Relaxed structures from a DFT study of HfF4 adsorbed on amorphous SiO2 with 2.1 OSiMe3 and 2.1 OH per nm²

They can include metastable forms and reference structures, such as a clean host or a free molecule. Learned potentials proposed many of the starting structures, and made any amorphous part.

A slab (C9F4H36HfO60Si32), relaxed in r2SCAN+rVV10 with the first 34 atoms held:
142
Lattice="12.0481 0 0 -0.1842 12.0409 0 0 0 35" pbc="T T F"
H 6.495 8.504 5
H 1.397 2.37 5.221
H 5.891 4.253 5.189
H 11.44 11.547 5.236
O 0.269 11.591 5.618
O 0.771 2.226 5.933
O 8.161 3.645 6.092
H 10.633 4.226 6.212
Si 6.606 3.958 6.436
Si 6.571 8.685 6.449
Si 0.771 0.764 6.654
O 7.192 10.182 6.744
H 2.94 4.14 6.884
Si 9.444 3.98 7.027
O 5.941 2.668 7.147
O 7.549 7.546 7.092
O 5.076 8.57 7.086
O 2.237 0.405 7.21
O 6.488 5.182 7.481
O 9.145 0.083 7.704
O 11.695 0.874 7.784
O 9.067 5.368 7.81
O 3.884 10.753 7.875
O 9.703 2.679 7.951
Si 7.654 6.183 7.968
Si 7.948 10.878 8
Si 3.326 0.06 8.346
Si 10.2 1.178 8.301
Si 4.285 9.267 8.312
O 8.806 9.659 8.647
O 2.967 8.441 8.835
O 6.863 11.426 9.101
O 5.329 9.28 9.562
O 2.308 11.819 9.685
Si 3.022 4.297 8.329
O 3.057 5.894 8.447
O 4.479 1.157 8.66
Si 5.37 2.51 8.67
O 4.384 3.736 8.994
O 1.803 3.614 9.151
O 7.293 6.444 9.518
Si 2.859 7.016 9.56
O 6.534 2.62 9.815
O 10.329 1.091 9.906
O 1.408 6.77 10.233
Si 9.178 9.469 10.22
O 10.656 10.008 10.487
O 11.734 3.256 10.551
O 4.125 7.038 10.589
Si 1.3 3.319 10.667
O 8.982 7.957 10.729
Si 7.097 11.488 10.703
O 9.05 3.168 10.788
Si 10.46 2.346 10.935
Si 4.953 8.408 10.922
Si 7.613 2.44 11.018
Si 7.643 7.069 10.955
Si 1.975 0.295 11.122
O 7.934 0.857 11.081
O 8.149 10.346 11.113
O 1.967 1.928 11.207
O 0.276 11.848 11.311
O 6.388 7.956 11.524
O 1.694 4.581 11.638
Si 1.159 6.128 11.706
O 5.835 11.301 11.7
Si 11.409 10.615 11.781
O 3.978 9.276 11.868
O 7.933 5.937 12.066
O 11.682 6.171 12.248
O 0.278 9.386 12.284
O 2.682 11.603 12.257
O 10.728 1.824 12.432
O 7.143 2.793 12.535
O 1.933 7.187 12.681
O 10.345 11.238 12.857
Si 3.312 10.277 12.958
Si 1.137 8.476 13.319
Si 5.858 11.306 13.339
Si 10.321 0.697 13.515
Si 8.366 6.112 13.627
H 7.891 10.269 13.598
O 9.71 6.984 13.743
Si 11.255 6.536 13.802
O 6.221 0.748 13.879
O 8.761 0.996 13.869
Si 7.385 1.854 13.859
H 6.284 6.955 13.914
O 2.253 9.486 13.89
O 6.973 10.226 13.899
O 4.47 10.804 13.933
O 7.164 7.023 14.317
O 0.068 7.823 14.329
O 8.655 4.746 14.381
H 2.146 3.875 14.541
H 8.002 4.121 14.748
O 11.561 5.292 14.739
F 5.056 8.244 14.746
O 11.216 0.806 14.833
H 4.765 4.483 14.848
H 0.966 2.615 14.931
O 7.202 2.756 15.178
C 1.538 3.449 15.344
H 10.78 9.808 15.426
F 8.572 9.013 15.633
H 4.31 1.451 15.704
H 0.439 10.188 15.741
Hf 6.658 8.769 15.755
C 5.145 4.577 15.87
H 5.782 5.462 15.933
Si 0.42 4.77 16.026
H 2.178 6.527 15.993
H 2.22 3.052 16.099
C 11.465 10.31 16.108
Si 11.26 0.063 16.338
Si 6.065 3.052 16.403
H 4.287 4.761 16.52
C 4.94 1.591 16.584
F 6.1 10.385 16.611
H 8.629 11.801 16.602
C 1.432 6.176 16.71
H 1.545 0.68 16.822
H 5.486 0.66 16.755
H 10.612 3.378 16.871
H 0.807 7.028 16.984
C 9.593 0.321 17.125
H 9.313 1.376 17.115
H 11.4 9.784 17.064
F 6.564 7.548 17.211
C 0.587 0.824 17.327
C 11.219 4.191 17.277
H 4.283 1.753 17.445
H 0.456 1.887 17.516
H 10.544 5.02 17.508
H 1.968 5.853 17.608
H 7.811 4.151 17.752
C 7.058 3.38 17.933
H 11.664 3.855 18.215
H 9.41 12.024 18.164
H 0.647 0.315 18.293
H 7.565 2.481 18.29
H 6.409 3.739 18.736

A slab (C9F4H36HfO60Si32), relaxed in r2SCAN+rVV10 with the first 34 atoms held:
142
Lattice="12.0481 0 0 -0.1842 12.0409 0 0 0 35" pbc="T T F"
H 6.495 8.504 5
H 1.397 2.37 5.221
H 5.891 4.253 5.189
H 11.44 11.547 5.236
O 0.269 11.591 5.618
O 0.771 2.226 5.933
O 8.161 3.645 6.092
H 10.633 4.226 6.212
Si 6.606 3.958 6.436
Si 6.571 8.685 6.449
Si 0.771 0.764 6.654
O 7.192 10.182 6.744
H 2.94 4.14 6.884
Si 9.444 3.98 7.027
O 5.941 2.668 7.147
O 7.549 7.546 7.092
O 5.076 8.57 7.086
O 2.237 0.405 7.21
O 6.488 5.182 7.481
O 9.145 0.083 7.704
O 11.695 0.874 7.784
O 9.067 5.368 7.81
O 3.884 10.753 7.875
O 9.703 2.679 7.951
Si 7.654 6.183 7.968
Si 7.948 10.878 8
Si 3.326 0.06 8.346
Si 10.2 1.178 8.301
Si 4.285 9.267 8.312
O 8.806 9.659 8.647
O 2.967 8.441 8.835
O 6.863 11.426 9.101
O 5.329 9.28 9.562
O 2.308 11.819 9.685
Si 3.018 4.293 8.329
O 3.023 5.89 8.457
O 4.475 1.162 8.661
Si 5.366 2.514 8.667
O 4.388 3.746 8.99
O 1.81 3.582 9.146
O 7.303 6.443 9.522
Si 2.845 7.017 9.569
O 6.541 2.622 9.796
O 10.347 1.101 9.905
Si 9.181 9.483 10.225
O 1.403 6.765 10.268
O 10.649 10.032 10.53
O 11.754 3.267 10.571
O 4.126 7.034 10.581
Si 1.324 3.309 10.672
O 8.991 7.967 10.724
Si 7.097 11.502 10.7
O 9.058 3.183 10.761
Si 10.467 2.363 10.931
Si 4.961 8.4 10.917
Si 7.623 2.453 10.995
Si 7.655 7.078 10.954
Si 1.989 0.282 11.13
O 7.945 0.869 11.072
O 8.143 10.355 11.113
O 1.975 1.913 11.219
O 0.3 11.823 11.367
O 6.396 7.958 11.519
O 1.765 4.567 11.627
Si 1.208 6.102 11.748
O 5.827 11.329 11.688
Si 11.394 10.62 11.841
O 4.001 9.258 11.884
O 7.952 5.967 12.081
O 2.728 11.591 12.239
O 10.705 1.845 12.43
O 11.766 6.05 12.379
O 0.214 9.366 12.376
O 7.136 2.822 12.499
O 1.968 7.208 12.681
O 10.343 11.282 12.911
Si 3.339 10.269 12.963
Si 5.866 11.34 13.326
Si 1.152 8.465 13.356
Si 10.299 0.752 13.547
Si 8.407 6.151 13.633
H 7.937 10.37 13.551
O 9.773 6.988 13.742
Si 7.359 1.904 13.839
O 6.195 0.792 13.854
O 8.738 1.056 13.887
Si 11.299 6.486 13.899
O 2.266 9.498 13.893
O 7.024 10.296 13.862
O 4.5 10.797 13.936
H 6.344 7.039 14.044
H 4.16 2.858 14.064
H 4.791 4.507 14.104
H 2.013 0.401 14.339
O 8.653 4.768 14.368
O 7.259 7.103 14.36
O 0.152 7.758 14.402
C 4.425 3.685 14.727
H 7.987 4.164 14.752
O 11.155 0.932 14.875
O 11.496 5.284 14.927
F 5.213 8.336 14.974
O 7.118 2.829 15.137
H 11.486 10.04 15.095
H 3.507 4.029 15.21
C 1.877 0.676 15.386
F 8.793 9.192 15.441
H 2.075 1.748 15.466
Hf 6.905 8.928 15.778
H 2.638 0.149 15.967
Si 0.163 0.262 15.978
Si 5.691 3.176 15.997
C 11.716 10.477 16.065
H 4.98 0.82 16.285
H 10.182 3.005 16.395
H 0.535 9.953 16.474
H 1.397 3.72 16.62
Si 11.421 5.149 16.591
H 6.551 5.437 16.598
F 6.357 10.559 16.604
H 10.857 10.256 16.701
C 5.192 1.664 16.941
H 9.135 4.332 16.907
H 1.805 5.421 16.867
H 10.034 7.187 16.9
C 10.125 3.892 17.029
C 1.085 4.638 17.123
C 6.129 4.578 17.123
H 11.741 7.552 17.136
C 10.97 6.802 17.317
F 7.031 7.795 17.302
H 4.294 1.869 17.53
H 5.98 1.354 17.63
H 5.239 4.935 17.646
C 11.907 1 17.655
H 0.116 2.056 17.713
H 6.851 4.268 17.882
H 10.864 0.884 17.957
H 10.226 3.575 18.07
H 1.145 4.468 18.2
H 0.474 0.465 18.385
H 10.829 6.713 18.397

A slab (C9F4H36HfO60Si32), relaxed in r2SCAN+rVV10 with the first 34 atoms held:
142
Lattice="12.0481 0 0 -0.1842 12.0409 0 0 0 35" pbc="T T F"
H 6.495 8.504 5
H 1.397 2.37 5.221
H 5.891 4.253 5.189
H 11.44 11.547 5.236
O 0.269 11.591 5.618
O 0.771 2.226 5.933
O 8.161 3.645 6.092
H 10.633 4.226 6.212
Si 6.606 3.958 6.436
Si 6.571 8.685 6.449
Si 0.771 0.764 6.654
O 7.192 10.182 6.744
H 2.94 4.14 6.884
Si 9.444 3.98 7.027
O 5.941 2.668 7.147
O 7.549 7.546 7.092
O 5.076 8.57 7.086
O 2.237 0.405 7.21
O 6.488 5.182 7.481
O 9.145 0.083 7.704
O 11.695 0.874 7.784
O 9.067 5.368 7.81
O 3.884 10.753 7.875
O 9.703 2.679 7.951
Si 7.654 6.183 7.968
Si 7.948 10.878 8
Si 3.326 0.06 8.346
Si 10.2 1.178 8.301
Si 4.285 9.267 8.312
O 8.806 9.659 8.647
O 2.967 8.441 8.835
O 6.863 11.426 9.101
O 5.329 9.28 9.562
O 2.308 11.819 9.685
Si 3.016 4.293 8.329
O 3.021 5.89 8.457
O 4.475 1.162 8.662
Si 5.366 2.515 8.667
O 4.386 3.746 8.99
O 1.809 3.581 9.146
O 7.305 6.442 9.522
Si 2.845 7.017 9.569
O 6.541 2.626 9.796
O 10.347 1.101 9.906
Si 9.182 9.485 10.225
O 1.403 6.765 10.27
O 10.651 10.033 10.53
O 11.755 3.265 10.576
O 4.127 7.034 10.58
Si 1.324 3.308 10.673
O 8.993 7.969 10.725
Si 7.098 11.502 10.7
O 9.059 3.183 10.763
Si 10.467 2.361 10.933
Si 4.962 8.399 10.917
Si 7.622 2.455 10.995
Si 7.657 7.079 10.954
Si 1.991 0.281 11.13
O 7.942 0.872 11.07
O 8.146 10.358 11.113
O 1.976 1.912 11.219
O 0.303 11.821 11.372
O 6.397 7.958 11.518
O 1.767 4.566 11.627
Si 1.21 6.101 11.749
O 5.829 11.328 11.69
Si 11.396 10.617 11.842
O 4.003 9.256 11.886
O 7.956 5.969 12.081
O 2.734 11.59 12.236
O 10.704 1.842 12.433
O 11.769 6.048 12.383
O 0.213 9.361 12.377
O 7.136 2.825 12.499
O 1.971 7.207 12.681
O 10.345 11.278 12.913
Si 3.342 10.268 12.963
Si 5.865 11.346 13.329
Si 1.155 8.464 13.357
Si 10.293 0.747 13.547
Si 8.411 6.156 13.633
H 7.941 10.387 13.569
O 9.777 6.992 13.743
Si 7.356 1.903 13.838
O 6.182 0.801 13.853
O 8.727 1.043 13.873
Si 11.302 6.486 13.903
O 2.267 9.499 13.892
O 7.025 10.307 13.872
O 4.5 10.796 13.938
H 6.347 7.042 14.044
H 4.171 2.958 14.131
H 4.821 4.598 14.225
H 2 0.447 14.289
O 8.657 4.775 14.371
O 7.262 7.109 14.357
O 0.158 7.757 14.406
H 7.995 4.162 14.745
C 4.457 3.756 14.822
O 11.133 0.929 14.886
O 11.497 5.284 14.931
F 5.211 8.333 14.965
O 7.134 2.826 15.14
H 11.512 10.05 15.093
C 1.871 0.732 15.334
H 3.551 4.09 15.335
H 2.037 1.81 15.397
F 8.788 9.196 15.454
Hf 6.899 8.926 15.78
H 2.656 0.235 15.91
Si 0.181 0.28 15.963
Si 5.739 3.182 16.046
C 11.764 10.49 16.057
H 4.99 0.833 16.284
H 10.236 2.975 16.388
H 0.6 9.976 16.442
Si 11.4 5.159 16.595
F 6.346 10.551 16.616
H 1.421 3.798 16.683
H 6.673 5.403 16.693
H 10.925 10.26 16.717
H 9.142 4.269 16.883
H 1.77 5.516 16.904
H 9.919 7.13 16.879
C 5.224 1.657 16.959
C 10.143 3.86 17.02
H 11.605 7.586 17.101
C 6.237 4.54 17.202
C 1.072 4.715 17.162
C 10.874 6.8 17.297
F 7.014 7.785 17.299
C 11.957 1.008 17.65
H 6.014 1.315 17.631
H 4.337 1.863 17.564
H 0.162 2.066 17.71
H 5.365 4.907 17.75
H 6.961 4.188 17.939
H 10.922 0.884 17.976
H 10.239 3.547 18.062
H 1.118 4.567 18.244
H 0.545 0.472 18.361
H 10.74 6.723 18.38

A slab (C9F4H36HfO60Si32), relaxed in r2SCAN+rVV10 with the first 34 atoms held:
142
Lattice="12.0481 0 0 -0.1842 12.0409 0 0 0 35" pbc="T T F"
H 6.495 8.504 5
H 1.397 2.37 5.221
H 5.891 4.253 5.189
H 11.44 11.547 5.236
O 0.269 11.591 5.618
O 0.771 2.226 5.933
O 8.161 3.645 6.092
H 10.633 4.226 6.212
Si 6.606 3.958 6.436
Si 6.571 8.685 6.449
Si 0.771 0.764 6.654
O 7.192 10.182 6.744
H 2.94 4.14 6.884
Si 9.444 3.98 7.027
O 5.941 2.668 7.147
O 7.549 7.546 7.092
O 5.076 8.57 7.086
O 2.237 0.405 7.21
O 6.488 5.182 7.481
O 9.145 0.083 7.704
O 11.695 0.874 7.784
O 9.067 5.368 7.81
O 3.884 10.753 7.875
O 9.703 2.679 7.951
Si 7.654 6.183 7.968
Si 7.948 10.878 8
Si 3.326 0.06 8.346
Si 10.2 1.178 8.301
Si 4.285 9.267 8.312
O 8.806 9.659 8.647
O 2.967 8.441 8.835
O 6.863 11.426 9.101
O 5.329 9.28 9.562
O 2.308 11.819 9.685
Si 3.025 4.29 8.326
O 3.05 5.887 8.444
O 4.477 1.16 8.661
Si 5.368 2.512 8.666
O 4.391 3.742 8.993
O 1.816 3.575 9.137
O 7.333 6.427 9.535
Si 2.865 7.012 9.556
O 6.544 2.632 9.794
O 10.34 1.09 9.906
O 1.407 6.76 10.221
Si 9.181 9.503 10.219
O 10.656 10.052 10.483
O 11.763 3.238 10.557
O 4.139 7.028 10.574
O 9.068 3.187 10.747
Si 1.331 3.291 10.661
O 9.016 7.987 10.728
Si 7.08 11.506 10.709
Si 10.469 2.355 10.923
Si 4.964 8.398 10.92
Si 7.631 2.458 10.984
Si 7.677 7.099 10.951
Si 1.996 0.274 11.138
O 7.942 0.876 11.063
O 8.136 10.362 11.105
O 1.997 1.908 11.22
O 0.291 11.849 11.344
O 6.42 7.986 11.498
O 1.74 4.562 11.608
Si 1.158 6.087 11.678
O 5.809 11.373 11.706
Si 11.395 10.632 11.795
O 3.985 9.253 11.866
O 8.016 6.059 12.139
O 11.676 6.061 12.226
O 0.206 9.382 12.342
O 2.688 11.56 12.27
O 10.69 1.857 12.439
O 7.178 2.851 12.496
O 1.882 7.162 12.669
O 10.325 11.265 12.858
Si 3.323 10.231 12.972
Si 1.074 8.427 13.328
Si 5.857 11.381 13.36
Si 10.282 0.72 13.508
H 7.431 8.565 13.586
Si 8.296 6.38 13.699
O 8.707 0.979 13.835
Si 7.371 1.92 13.826
Si 11.409 6.248 13.845
H 7.966 10.781 13.815
O 6.151 0.861 13.885
O 2.238 9.417 13.87
O 7.071 10.43 13.878
O 4.497 10.76 13.935
O 9.824 6.136 14.078
O 7.902 7.917 14.141
O -0.034 7.722 14.293
F 5.273 7.7 14.446
O 0.107 5.095 14.643
O 7.267 5.593 14.684
O 11.143 0.833 14.848
H 2.52 3.13 14.815
H 7.281 4.62 14.831
O 7.323 2.909 15.1
H 3.008 6.161 15.099
H 0.979 2.441 15.332
H 10.416 9.794 15.311
H 1.26 10.87 15.363
C 1.788 3.111 15.628
Si 1.103 4.805 15.948
C 2.423 6.108 16.021
Hf 6.483 7.497 15.971
H 9.088 10.676 16.077
H 1.998 7.098 16.207
C 10.154 10.441 16.152
C 0.986 11.463 16.234
Si 11.246 11.951 16.219
H 1.824 0.297 16.259
H 4.573 2.23 16.282
H 2.279 2.699 16.511
H 6.598 0.12 16.611
H 8.316 0.515 16.674
Si 6.949 2.582 16.734
H 4.882 3.936 16.672
F 8.26 7.238 16.707
H 3.124 5.901 16.833
F 6.12 9.174 16.789
C 5.138 2.906 16.927
F 5.541 6.225 17.037
C 7.334 0.792 17.057
H 10.271 9.84 17.058
H 1.205 10.858 17.117
H 11.287 4.11 17.414
H 9.077 3.552 17.517
H 7.815 4.782 17.479
C 0.034 4.856 17.469
H 11.606 5.834 17.578
C 11.088 0.986 17.697
H 10.086 1.416 17.695
H 11.807 1.807 17.738
C 8.018 3.735 17.711
H 4.82 2.729 17.958
H 7.341 0.593 18.132
H 0.611 4.663 18.377
H 11.197 0.407 18.617
H 7.848 3.598 18.782

A slab (C9H36O60Si32), relaxed in r2SCAN+rVV10 with the first 34 atoms held:
137
Lattice="12.0481 0 0 -0.1842 12.0409 0 0 0 31" pbc="T T F"
H 6.495 8.504 5
H 1.397 2.37 5.221
H 5.891 4.253 5.189
H 11.44 11.547 5.236
O 0.269 11.591 5.618
O 0.771 2.226 5.933
O 8.161 3.645 6.092
H 10.633 4.226 6.212
Si 6.606 3.958 6.436
Si 6.571 8.685 6.449
Si 0.771 0.764 6.654
O 7.192 10.182 6.744
H 2.94 4.14 6.884
Si 9.444 3.98 7.027
O 5.941 2.668 7.147
O 7.549 7.546 7.092
O 5.076 8.57 7.086
O 2.237 0.405 7.21
O 6.488 5.182 7.481
O 9.145 0.083 7.704
O 11.695 0.874 7.784
O 9.067 5.368 7.81
O 3.884 10.753 7.875
O 9.703 2.679 7.951
Si 7.654 6.183 7.968
Si 7.948 10.878 8
Si 3.326 0.06 8.346
Si 10.2 1.178 8.301
Si 4.285 9.267 8.312
O 8.806 9.659 8.647
O 2.967 8.441 8.835
O 6.863 11.426 9.101
O 5.329 9.28 9.562
O 2.308 11.819 9.685
Si 3.015 4.295 8.33
O 3.035 5.892 8.442
O 4.476 1.16 8.661
Si 5.366 2.514 8.666
O 4.381 3.739 8.992
O 1.803 3.609 9.165
O 7.322 6.432 9.532
Si 2.862 7.014 9.56
O 6.539 2.625 9.798
O 10.333 1.087 9.907
Si 9.202 9.47 10.211
O 1.417 6.773 10.251
O 10.686 10.009 10.466
O 11.736 3.241 10.571
O 4.146 7.019 10.566
Si 1.302 3.312 10.682
O 9.004 7.963 10.724
Si 7.1 11.477 10.7
O 9.048 3.157 10.814
Si 10.458 2.334 10.948
Si 4.965 8.393 10.908
Si 7.602 2.434 11.009
Si 7.662 7.076 10.971
Si 2.012 0.289 11.14
O 7.926 0.854 11.068
O 8.183 10.36 11.104
O 1.981 1.924 11.222
O 0.321 11.826 11.36
O 6.411 7.993 11.499
O 1.678 4.578 11.655
Si 1.157 6.13 11.721
O 5.847 11.267 11.701
O 3.956 9.241 11.842
Si 11.424 10.598 11.777
O 7.947 6.016 12.142
O 11.68 6.202 12.266
O 0.267 9.358 12.3
O 2.757 11.614 12.267
O 10.734 1.798 12.443
O 7.085 2.773 12.513
O 1.949 7.176 12.697
O 10.332 11.214 12.832
Si 3.355 10.259 12.948
Si 1.153 8.467 13.328
H 7.958 10.284 13.315
Si 5.937 11.228 13.347
Si 10.268 0.663 13.492
Si 8.274 6.321 13.726
O 8.711 0.985 13.81
Si 7.326 1.825 13.829
Si 11.228 6.569 13.814
O 9.71 7.089 13.78
O 7.147 10.258 13.84
O 6.178 0.698 13.888
O 2.269 9.492 13.881
O 4.564 10.643 13.935
H 7.021 8.168 14.154
O 7.13 7.241 14.403
O 0.104 7.815 14.365
H 1.962 3.689 14.501
H 4.486 4 14.457
O 8.503 4.98 14.56
H 7.892 4.239 14.674
O 11.489 5.297 14.732
O 11.088 0.729 14.867
H 0.725 2.493 14.911
O 7.183 2.749 15.134
H 5.446 5.338 15.109
C 1.341 3.3 15.313
C 4.902 4.427 15.373
H 9.992 9.842 15.449
H 11.719 9.841 15.794
H 4.5 1.25 15.964
Si 0.291 4.67 16.004
H 4.062 4.718 16.009
H 2.103 6.366 16.037
H 2.01 2.871 16.064
Si 5.997 3.206 16.243
C 10.752 10.196 16.151
Si 10.91 0 16.361
H 8.45 0.037 16.54
C 5.066 1.693 16.786
H 10.402 3.357 16.752
C 1.365 5.997 16.753
H 1.246 0.264 16.913
H 9.115 1.591 17.049
C 9.27 0.512 17.086
H 0.772 6.852 17.085
H 10.559 9.706 17.11
H 5.742 0.93 17.179
C 11.053 4.099 17.22
H 7.531 4.826 17.277
C 0.306 0.543 17.396
H 10.425 4.945 17.509
H 0.316 1.621 17.555
H 4.361 1.952 17.581
C 6.922 3.997 17.645
H 1.907 5.608 17.619
H 9.198 0.195 18.13
H 7.582 3.286 18.145
H 11.476 3.668 18.129
H 0.276 0.056 18.374
H 6.23 4.394 18.391
